Relaxed surfaces of AuPdRhIn2 (Cmmm)

Miller indices refer to the conventional cell with roughly a = 21.6 Å, b = 4.2 Å, c = 3.8 Å. A slab's termination, or an adsorbate's site, needn't be the most stable one. Unless it was free, the lattice is the bulk crystal's, which may come from another functional.

A (511) slab (8 Au, 16 In, 8 Pd and 8 Rh atoms), relaxed in RPBE with the first 20 atoms held:
40
Lattice="5.7447 0 0 -2.2915 13.1726 0 0 0 21.6052" pbc="T T F"
Au 0 0 9.604
Au 2.872 0 9.604
In 1.265 2.6 9.581
Rh 4.137 2.686 9.636
In -0.342 5.214 9.568
Pd 2.53 5.323 9.638
Pd 0.923 7.849 9.569
In 3.795 7.959 9.639
Rh -0.684 10.487 9.571
In 2.188 10.573 9.626
Rh 1.607 1.142 12.034
In 4.48 1.056 11.979
In 2.872 3.67 11.966
Pd 0 3.78 12.037
Pd 4.137 6.306 11.967
In 1.265 6.415 12.037
Rh 2.53 8.943 11.969
In -0.342 9.029 12.024
Au -1.949 11.629 12.002
Au 0.923 11.629 12.002
In 3.859 4.047 7.01
In 2.061 6.68 7.006
In 0.425 9.453 7.048
In -1.333 12.072 7.014
Au 2.493 1.471 7.119
Au 5.358 1.522 7.098
Pd -0.804 6.813 7.335
Pd 3.281 9.332 7.275
Rh 0.95 4.162 7.4
Rh 1.621 11.943 7.378
Rh -0.027 7.467 14.206
Rh 2.755 12.859 14.227
Pd 3.387 2.297 14.33
Pd 1.727 4.816 14.27
Au 1.31 10.107 14.508
Au -1.57 10.158 14.487
In 0.498 2.176 14.557
In 4.607 4.949 14.599
In 2.808 7.582 14.595
In -0.036 12.73 14.591

A (511) slab (8 Au, 16 In, 8 Pd and 8 Rh atoms), relaxed in RPBE with the first 20 atoms held:
40
Lattice="5.7447 0 0 -2.2915 13.1726 0 0 0 21.6052" pbc="T T F"
Au 5.358 1.522 5.848
In 3.859 4.047 5.76
In 2.061 6.68 5.756
In 0.425 9.453 5.798
In -1.333 12.072 5.764
Au 2.493 1.471 5.869
Pd 3.281 9.332 6.025
Rh 0.95 4.162 6.15
Pd -0.804 6.813 6.085
Rh 1.621 11.943 6.128
In 1.265 2.6 8.331
In -0.342 5.214 8.318
Pd 0.923 7.849 8.319
Rh -0.684 10.487 8.321
Au 0 0 8.354
Au 2.872 0 8.354
Rh 4.137 2.686 8.386
Pd 2.53 5.323 8.388
In 3.795 7.959 8.389
In 2.188 10.573 8.376
Rh 2.538 9.024 10.623
Rh 1.75 1.175 10.744
In 4.661 1.179 10.718
In 2.971 3.729 10.721
Pd 0.108 3.839 10.749
Pd 4.178 6.356 10.718
Au -1.798 11.63 10.72
In 1.344 6.486 10.754
In -0.313 9.148 10.763
Au 1.057 11.741 10.8
Rh 0.122 7.578 12.92
Rh 3 12.97 12.94
Pd 1.891 4.925 13.003
Pd 3.592 2.407 13.083
Au 1.536 10.208 13.242
In 0.71 2.287 13.298
In 4.775 5.053 13.345
In 2.979 7.702 13.284
Au -1.344 10.293 13.298
In 0.2 12.853 13.371

A (511) slab with H added as an adsorbate (8 Au, 1 H, 16 In, 8 Pd and 8 Rh atoms), relaxed in RPBE with the first 20 atoms held:
41
Lattice="5.7447 0 0 -2.2915 13.1726 0 0 0 21.6052" pbc="T T F"
Au 5.358 1.522 5.848
In 3.859 4.047 5.76
In 2.061 6.68 5.756
In 0.425 9.453 5.798
In -1.333 12.072 5.764
Au 2.493 1.471 5.869
Pd 3.281 9.332 6.025
Rh 0.95 4.162 6.15
Pd -0.804 6.813 6.085
Rh 1.621 11.943 6.128
In 1.265 2.6 8.331
In -0.342 5.214 8.318
Pd 0.923 7.849 8.319
Rh -0.684 10.487 8.321
Au 0 0 8.354
Au 2.872 0 8.354
Rh 4.137 2.686 8.386
Pd 2.53 5.323 8.388
In 3.795 7.959 8.389
In 2.188 10.573 8.376
Rh 2.562 9.021 10.636
Rh 1.71 1.162 10.732
In 4.617 1.16 10.711
In 2.944 3.724 10.716
Pd 0.075 3.812 10.747
Pd 4.163 6.333 10.704
Au -1.809 11.655 10.726
In 1.332 6.476 10.753
In -0.308 9.135 10.762
Au 1.061 11.716 10.789
Rh 0.035 7.515 12.913
Pd 1.792 4.864 13.005
Rh 2.849 12.905 13.042
Pd 3.489 2.346 13.066
In 0.624 2.237 13.258
In 4.686 4.996 13.345
In 2.878 7.62 13.317
Au 1.384 10.111 13.26
Au -1.501 10.199 13.269
In 0.043 12.741 13.327
H 5.088 0.092 14.586

A (511) slab with H added as an adsorbate (8 Au, 1 H, 16 In, 8 Pd and 8 Rh atoms), relaxed in RPBE with the first 20 atoms held:
41
Lattice="5.7447 0 0 -2.2915 13.1726 0 0 0 21.6052" pbc="T T F"
Au 5.358 1.522 5.848
In 3.859 4.047 5.76
In 2.061 6.68 5.756
In 0.425 9.453 5.798
In -1.333 12.072 5.764
Au 2.493 1.471 5.869
Pd 3.281 9.332 6.025
Rh 0.95 4.162 6.15
Pd -0.804 6.813 6.085
Rh 1.621 11.943 6.128
In 1.265 2.6 8.331
In -0.342 5.214 8.318
Pd 0.923 7.849 8.319
Rh -0.684 10.487 8.321
Au 0 0 8.354
Au 2.872 0 8.354
Rh 4.137 2.686 8.386
Pd 2.53 5.323 8.388
In 3.795 7.959 8.389
In 2.188 10.573 8.376
Rh 2.564 9.035 10.641
Rh 1.725 1.17 10.709
In 4.625 1.171 10.709
In 2.96 3.724 10.728
Pd 4.167 6.34 10.706
In 1.343 6.477 10.75
In -0.304 9.132 10.747
Au -1.816 11.662 10.745
Pd 0.086 3.823 10.757
Au 1.052 11.718 10.788
Rh 0.06 7.524 12.907
Pd 1.857 4.889 13.017
Rh 2.813 13.014 13.004
Pd 3.601 2.379 13.137
In 0.748 2.279 13.229
Au -1.533 10.168 13.243
In 2.894 7.613 13.318
Au 1.36 10.112 13.259
In -0.023 12.7 13.311
In 4.744 5.015 13.353
H 4.414 0.892 14.12
